Relaxed crystal structures

CdZnSeS (R3m), relaxed in HSE06:
{"group": "R3m", "cell": {"a": 4.069, "c": 20.311}, "sites": [["Cd", "3a", 0, 0, 0], ["Zn", "3a", 0, 0, 0.4914], ["Se", "3a", 0, 0, 0.6124], ["S", "3a", 0, 0, 0.1248]]}

CdZnTe2 (R3m), relaxed in HSE06:
{"group": "R3m", "cell": {"a": 4.486, "c": 22.117}, "sites": [["Cd", "3a", 0, 0, 0], ["Zn", "3a", 0, 0, 0.4981], ["Te", "3a", 0, 0, 0.6184], ["Te", "3a", 0, 0, 0.1279]]}

ZnSnTe2 (R3m), relaxed in HSE06:
{"group": "R3m", "cell": {"a": 4.35, "c": 23.703}, "sites": [["Sn", "3a", 0, 0, 0], ["Zn", "3a", 0, 0, 0.1504], ["Te", "3a", 0, 0, 0.2653], ["Te", "3a", 0, 0, 0.7787]]}

PbZnTe2 (R3m), relaxed in HSE06:
{"group": "R3m", "cell": {"a": 4.395, "c": 23.885}, "sites": [["Pb", "3a", 0, 0, 0], ["Zn", "3a", 0, 0, 0.151], ["Te", "3a", 0, 0, 0.2636], ["Te", "3a", 0, 0, 0.7794]]}

ZnSb2Te (R3m), relaxed in HSE06:
{"group": "R3m", "cell": {"a": 4.263, "c": 24.175}, "sites": [["Sb", "3a", 0, 0, 0], ["Zn", "3a", 0, 0, 0.1564], ["Sb", "3a", 0, 0, 0.2705], ["Te", "3a", 0, 0, 0.7863]]}

ZnSb2Se (R3m), relaxed in HSE06:
{"group": "R3m", "cell": {"a": 4.088, "c": 24.752}, "sites": [["Sb", "3a", 0, 0, 0], ["Zn", "3a", 0, 0, 0.1525], ["Sb", "3a", 0, 0, 0.2691], ["Se", "3a", 0, 0, 0.7946]]}

ZnSb2Se (R3m), relaxed in HSEsol:
{"group": "R3m", "cell": {"a": 4.052, "c": 23.704}, "sites": [["Sb", "3a", 0, 0, 0], ["Zn", "3a", 0, 0, 0.1491], ["Sb", "3a", 0, 0, 0.2665], ["Se", "3a", 0, 0, 0.7885]]}

ZnSb2Te (R3m), relaxed in HSE06:
{"group": "R3m", "cell": {"a": 4.256, "c": 25.021}, "sites": [["Te", "3a", 0, 0, 0], ["Zn", "3a", 0, 0, 0.7002], ["Sb", "3a", 0, 0, 0.8112], ["Sb", "3a", 0, 0, 0.5389]]}

HgZnTe2 (R3m), relaxed in HSE06:
{"group": "R3m", "cell": {"a": 4.493, "c": 22.039}, "sites": [["Hg", "3a", 0, 0, 0], ["Zn", "3a", 0, 0, 0.4975], ["Te", "3a", 0, 0, 0.6181], ["Te", "3a", 0, 0, 0.1278]]}

ZnGeTe2 (R3m), relaxed in HSE06:
{"group": "R3m", "cell": {"a": 4.194, "c": 24.682}, "sites": [["Te", "3a", 0, 0, 0], ["Zn", "3a", 0, 0, 0.1728], ["Ge", "3a", 0, 0, 0.2776], ["Te", "3a", 0, 0, 0.8056]]}

ZnGaSbTe (R3m), relaxed in HSE06:
{"group": "R3m", "cell": {"a": 4.339, "c": 21.362}, "sites": [["Ga", "3a", 0, 0, 0], ["Zn", "3a", 0, 0, 0.5032], ["Sb", "3a", 0, 0, 0.6267], ["Te", "3a", 0, 0, 0.1256]]}

ZnSn2Te (R3m), relaxed in HSE06:
{"group": "R3m", "cell": {"a": 4.524, "c": 22.087}, "sites": [["Sn", "3a", 0, 0, 0], ["Zn", "3a", 0, 0, 0.5029], ["Sn", "3a", 0, 0, 0.6224], ["Te", "3a", 0, 0, 0.129]]}

HgZnTe2 (Pna21), relaxed in HSE06:
{"group": "Pna2_1", "cell": {"a": 7.748, "b": 8.962, "c": 7.365}, "sites": [["Zn", "4a", 0.0802, 0.1257, 0], ["Hg", "4a", 0.0867, 0.6244, 0.0022], ["Te", "4a", 0.0727, 0.1151, 0.3623], ["Te", "4a", 0.0933, 0.6348, 0.3868]]}
